Relaxed surfaces of MgHf4N5 (C2/m)

Miller indices refer to the conventional cell with roughly a = 10.5 Å, b = 3.2 Å, c = 7.8 Å, beta = 119.5°. A slab's termination, or an adsorbate's site, needn't be the most stable one. Unless it was free, the lattice is the bulk crystal's, which may come from another functional.

A (31-2) slab (20 Hf, 5 Mg and 25 N atoms), relaxed in r2SCAN:
50
Lattice="7.1121 0 0 0.0033 7.1061 0 0 0 24.0253" pbc="T T F"
N 6.415 2.145 7.441
N 2.133 0.733 7.507
N 3.551 3.548 7.51
N 0.674 4.971 7.492
N 5.021 6.369 7.484
Hf 4.289 1.395 7.633
Hf 1.416 2.882 7.621
Hf 5.678 4.287 7.598
Mg 2.828 5.672 7.565
Hf 0.041 7.092 7.629
N 1.414 2.879 9.717
N 5.684 4.277 9.711
N 0.046 7.067 9.742
Hf 2.175 0.674 9.79
N 4.26 1.441 9.766
Hf 6.383 2.136 9.773
Hf 3.55 3.563 9.785
Mg 0.724 4.981 9.792
N 2.861 5.662 9.787
Hf 4.982 6.419 9.778
N 2.143 0.712 12.013
Hf 4.279 1.448 11.993
N 6.389 2.187 12.017
Hf 1.402 2.846 11.982
N 3.564 3.585 12.025
Mg 5.7 4.265 12.013
N 0.725 4.946 12
Hf 2.887 5.685 12.044
N 5.012 6.344 12.009
Hf 0.01 7.083 12.032
Hf 2.111 0.751 14.235
Hf 6.419 2.112 14.247
N 1.428 2.869 14.239
Mg 3.565 3.55 14.233
Hf 0.739 4.967 14.241
N 4.243 1.463 14.284
N 5.716 4.254 14.315
N 2.875 5.652 14.309
Hf 5.018 6.395 14.252
N 0.028 7.09 14.259
Hf 7.109 0.029 16.392
Hf 4.248 1.439 16.396
Hf 5.723 4.244 16.427
Hf 2.873 5.648 16.405
N 2.153 0.692 16.518
N 6.38 2.162 16.541
Mg 1.461 2.859 16.46
N 3.615 3.559 16.534
N 0.738 4.982 16.515
N 4.986 6.385 16.584

A (101) slab (20 Hf, 5 Mg and 25 N atoms), relaxed in r2SCAN:
50
Lattice="3.1792 0 0 0 15.9119 0 0 0 24.0505" pbc="T T F"
N 1.59 11.129 7.445
N 1.59 1.589 7.516
Mg 0 6.359 7.527
N 1.59 8.024 7.54
N 1.59 14.337 7.455
N 1.59 4.689 7.561
Hf 0 9.544 7.627
Hf 0 12.758 7.628
Hf 0 3.175 7.66
Hf 0 15.889 7.67
N 0 3.178 9.712
N 0 6.378 9.747
N 0 0.011 9.77
Mg 1.59 1.585 9.797
Hf 1.59 4.834 9.814
Hf 1.59 7.922 9.779
N 0 9.536 9.765
Hf 1.59 11.161 9.799
N 0 12.722 9.828
Hf 1.59 14.277 9.798
N 1.59 1.591 11.979
Hf 0 3.187 11.99
N 1.59 4.772 12.025
Hf 0 9.548 12.047
N 1.59 11.134 12.032
Mg 0 12.728 12.025
N 1.59 14.321 12.019
Hf 0 15.908 12.003
Hf 0 6.357 12.06
N 1.59 7.953 12.071
Hf 1.59 4.71 14.236
N 0 12.734 14.223
N 0 0.008 14.285
Hf 1.59 1.621 14.271
N 0 3.166 14.303
N 0 6.366 14.338
Mg 1.59 7.959 14.253
N 0 9.533 14.281
Hf 1.59 11.179 14.252
Hf 1.59 14.295 14.251
Hf 0 0 16.423
Hf 0 6.368 16.391
Hf 0 9.566 16.38
Hf 0 12.698 16.423
N 1.59 1.52 16.51
Mg 0 3.185 16.524
N 1.59 4.855 16.49
N 1.59 7.955 16.534
N 1.59 11.119 16.595
N 1.59 14.326 16.605

A (201) slab (32 Hf, 8 Mg and 40 N atoms), relaxed in r2SCAN:
80
Lattice="3.1792 0 0 0 22.7246 0 0 0 27.587" pbc="T T F"
Mg 0 22.503 7.468
N 1.59 21.022 7.862
N 0 9.487 7.978
Hf 1.59 8.227 8.246
Hf 0 19.581 8.296
N 0 6.58 8.461
N 1.59 18.033 8.461
Hf 1.59 5.122 8.917
Hf 0 16.492 8.918
N 1.59 14.948 8.982
N 0 3.589 9.069
Hf 1.59 2.028 9.333
Hf 0 13.489 9.483
N 0 0.447 9.629
N 1.59 11.886 9.7
Hf 0 10.373 9.818
Hf 1.59 21.697 10.016
N 1.59 8.729 10.289
N 0 20.04 10.309
Mg 0 7.157 10.669
Mg 1.59 18.49 10.689
N 1.59 5.569 10.95
N 0 16.964 10.975
Hf 1.59 15.366 11.302
Hf 0 3.985 11.351
N 1.59 2.436 11.557
N 0 13.81 11.632
Hf 0 0.887 11.899
Hf 1.59 12.259 11.981
N 0 10.687 12.153
N 1.59 22.053 12.254
Hf 1.59 9.153 12.505
Hf 0 20.493 12.5
N 0 7.594 12.816
N 1.59 18.943 12.846
Hf 1.59 6.022 13.135
Hf 0 17.366 13.134
N 0 4.43 13.471
N 1.59 15.819 13.5
Mg 1.59 2.864 13.796
Mg 0 14.282 13.791
N 0 1.327 14.087
N 1.59 12.715 14.116
Hf 0 11.124 14.452
Hf 1.59 22.504 14.453
N 0 20.928 14.741
N 1.59 9.552 14.771
Hf 0 7.992 15.082
Hf 1.59 19.377 15.087
N 0 17.818 15.333
N 1.59 6.459 15.434
Hf 0 4.887 15.606
Hf 1.59 16.259 15.688
N 1.59 3.335 15.955
N 0 14.71 16.03
Hf 1.59 13.161 16.236
Hf 0 1.779 16.285
N 1.59 0.181 16.612
N 0 11.576 16.637
Mg 1.59 9.989 16.918
Mg 0 21.381 16.898
N 0 8.417 17.298
N 1.59 19.83 17.278
Hf 0 18.173 17.571
Hf 1.59 6.772 17.769
N 0 5.259 17.887
N 1.59 16.699 17.958
Hf 1.59 3.656 18.104
Hf 0 15.117 18.254
N 1.59 13.556 18.518
N 0 2.198 18.605
Hf 1.59 0.654 18.669
Hf 0 12.024 18.67
N 1.59 10.565 19.126
N 0 21.837 19.126
Hf 0 8.919 19.341
Hf 1.59 20.289 19.291
N 1.59 7.658 19.609
N 0 18.848 19.725
Mg 1.59 17.367 20.119
